Relaxed surfaces of MgPt5Si (P4/mmm)

Miller indices refer to the conventional cell with roughly a = 3.9 Å, c = 6.9 Å. A slab's termination, or an adsorbate's site, needn't be the most stable one. Unless it was free, the lattice is the bulk crystal's, which may come from another functional.

A (112) slab (5 Mg, 25 Pt and 5 Si atoms), relaxed in r2SCAN:
35
Lattice="5.5331 0 0 0 8.9462 0 0 0 23.3758" pbc="T T F"
Pt 1.336 3.066 7.249
Pt 4.197 3.066 7.249
Pt 0 5.482 7.339
Mg 2.767 5.542 7.321
Si 2.767 1.031 7.399
Pt 1.366 7.977 7.519
Pt 4.167 7.977 7.519
Pt 1.375 1.321 9.361
Pt 4.158 1.321 9.361
Mg 0 3.826 9.546
Pt 2.767 3.792 9.514
Si 0 8.267 9.493
Pt 1.388 6.256 9.713
Pt 4.145 6.256 9.713
Pt 1.382 8.586 11.509
Pt 4.151 8.586 11.509
Pt 0 2.102 11.688
Mg 2.767 2.102 11.688
Si 2.767 6.575 11.688
Pt 1.382 4.564 11.867
Pt 4.151 4.564 11.867
Pt 1.388 6.894 13.663
Pt 4.145 6.894 13.663
Mg 0 0.378 13.83
Pt 2.767 0.412 13.862
Si 0 4.883 13.882
Pt 1.375 2.883 14.015
Pt 4.158 2.883 14.015
Pt 1.366 5.173 15.856
Pt 4.167 5.173 15.856
Si 2.767 3.173 15.977
Pt 0 7.668 16.037
Pt 1.336 1.138 16.126
Pt 4.197 1.138 16.126
Mg 2.767 7.608 16.055

A (001) slab (4 Mg, 20 Pt and 4 Si atoms), relaxed in r2SCAN:
28
Lattice="5.5331 0 0 0 5.5331 0 0 0 28.3798" pbc="T T F"
Si 0 0 7.659
Pt 1.455 1.455 8.662
Pt 4.078 1.455 8.662
Pt 1.455 4.078 8.662
Pt 4.078 4.078 8.662
Pt 0 0 10.631
Mg 2.767 0 10.71
Mg 0 2.767 10.71
Pt 2.767 2.767 10.696
Pt 1.373 1.373 12.725
Pt 4.16 1.373 12.725
Pt 1.373 4.16 12.725
Pt 4.16 4.16 12.725
Si 0 0 14.223
Si 2.767 2.767 14.157
Pt 1.394 1.394 15.654
Pt 4.139 1.394 15.654
Pt 1.394 4.139 15.654
Pt 4.139 4.139 15.654
Pt 0 0 17.684
Mg 2.767 0 17.67
Mg 0 2.767 17.67
Pt 2.767 2.767 17.749
Pt 1.311 1.311 19.718
Pt 4.222 1.311 19.718
Pt 1.311 4.222 19.718
Pt 4.222 4.222 19.718
Si 2.767 2.767 20.721

A (113) slab (12 Mg, 60 Pt and 12 Si atoms), relaxed in r2SCAN:
84
Lattice="11.0662 0 0 2.7666 10.8768 0 0 0 25.0485" pbc="T T F"
Si 11.071 2.842 7.457
Pt 1.584 4.501 7.484
Pt 9.479 4.484 7.478
Pt 6.865 4.443 7.597
Pt 4.194 4.463 7.605
Mg 11.067 6.754 8.029
Pt 2.804 6.778 8.061
Mg 5.53 6.816 8.107
Pt 8.259 6.752 8.066
Pt 9.65 9.025 8.715
Pt 12.474 9.045 8.736
Pt 4.141 9.101 8.775
Pt 6.939 9.08 8.76
Si 2.825 0.146 9.017
Si 8.242 0.104 8.96
Pt 1.432 2.094 9.122
Pt 6.88 2.133 9.146
Pt 9.634 2.068 9.095
Pt 4.193 2.152 9.169
Pt 11.062 4.503 9.788
Pt 5.536 4.512 9.902
Mg 8.287 4.548 9.902
Mg 2.779 4.56 9.907
Pt 9.686 6.892 10.52
Pt 12.444 6.898 10.518
Pt 4.155 6.929 10.57
Pt 6.911 6.922 10.573
Si 2.769 8.933 10.741
Si 8.299 8.923 10.738
Pt 9.681 0.047 10.945
Pt 6.904 0.046 10.958
Pt 1.373 0.072 10.999
Pt 4.175 0.069 11.013
Pt 2.771 2.412 11.61
Mg 5.539 2.424 11.648
Pt 8.294 2.402 11.588
Mg 11.059 2.424 11.592
Pt 1.385 4.784 12.27
Pt 4.155 4.802 12.311
Pt 6.912 4.795 12.312
Pt 9.68 4.78 12.271
Si 11.067 6.807 12.497
Si 5.533 6.824 12.551
Pt 9.688 8.835 12.737
Pt 12.444 8.829 12.738
Pt 4.149 8.846 12.779
Pt 6.92 8.851 12.778
Mg 8.294 0.33 13.401
Pt 11.062 0.342 13.438
Mg 2.774 0.33 13.456
Pt 5.538 0.352 13.46
Pt 1.394 2.682 14.049
Pt 9.658 2.685 14.035
Pt 4.152 2.707 14.104
Pt 6.929 2.708 14.091
Si 2.764 4.698 14.307
Si 8.3 4.708 14.31
Pt 4.155 6.733 14.53
Pt 6.913 6.739 14.528
Pt 9.688 6.708 14.476
Pt 12.444 6.702 14.479
Mg 2.754 9.07 15.141
Mg 8.313 9.083 15.147
Pt 11.064 9.119 15.146
Pt 5.537 9.128 15.26
Pt 6.953 0.621 15.903
Pt 9.639 0.602 15.879
Pt 1.335 0.66 15.927
Pt 4.199 0.686 15.953
Si 11.007 2.608 16.032
Si 5.591 2.65 16.089
Pt 1.392 4.53 16.273
Pt 4.126 4.586 16.313
Pt 6.949 4.606 16.333
Pt 9.66 4.55 16.289
Mg 11.069 6.815 16.941
Pt 2.729 6.853 16.987
Mg 5.532 6.876 17.02
Pt 8.341 6.879 16.983
Pt 12.406 9.167 17.443
Pt 9.735 9.188 17.452
Pt 3.949 9.13 17.564
Pt 7.121 9.147 17.57
Si 5.528 10.789 17.592

A (111) slab (8 Mg, 40 Pt and 8 Si atoms), relaxed in r2SCAN:
56
Lattice="5.5331 0 0 0 15.1094 0 0 0 24.6175" pbc="T T F"
Si 0 3.027 7.573
Pt 1.425 1.238 7.893
Pt 4.108 1.238 7.893
Pt 1.411 8.97 8.114
Pt 4.122 8.97 8.114
Mg 2.767 6.611 8.45
Mg 0 14.005 8.376
Pt 0 6.629 8.486
Pt 2.767 13.967 8.491
Pt 1.394 4.28 8.934
Pt 4.139 4.28 8.934
Pt 1.441 11.655 9.005
Pt 4.092 11.655 9.005
Si 2.767 2.292 9.634
Si 0 9.857 9.811
Pt 1.39 0.36 10.468
Pt 4.143 0.36 10.468
Pt 1.382 7.937 10.605
Pt 4.151 7.937 10.605
Mg 0 5.541 11.036
Pt 0 13.055 10.952
Mg 2.767 13.059 11.041
Pt 2.767 5.55 11.052
Pt 1.393 3.114 11.481
Pt 4.14 3.114 11.481
Pt 1.388 10.682 11.628
Pt 4.145 10.682 11.628
Si 0 1.255 12.225
Si 2.767 8.789 12.392
Pt 1.378 14.471 12.99
Pt 4.155 14.471 12.99
Pt 1.374 6.93 13.136
Pt 4.16 6.93 13.136
Pt 0 4.494 13.566
Mg 2.767 4.502 13.581
Mg 0 12.094 13.577
Pt 2.767 12.098 13.666
Pt 1.385 2.107 14.012
Pt 4.149 2.107 14.012
Pt 1.376 9.683 14.149
Pt 4.157 9.683 14.149
Si 2.767 0.187 14.806
Si 0 7.752 14.983
Pt 1.326 13.498 15.612
Pt 4.207 13.498 15.612
Pt 1.373 5.764 15.684
Pt 4.16 5.764 15.684
Pt 2.767 3.415 16.132
Pt 0 11.186 16.126
Mg 0 3.432 16.168
Mg 2.767 11.149 16.242
Pt 1.356 1.073 16.504
Pt 4.177 1.073 16.504
Pt 1.341 8.805 16.725
Pt 4.192 8.805 16.725
Si 2.767 7.016 17.044
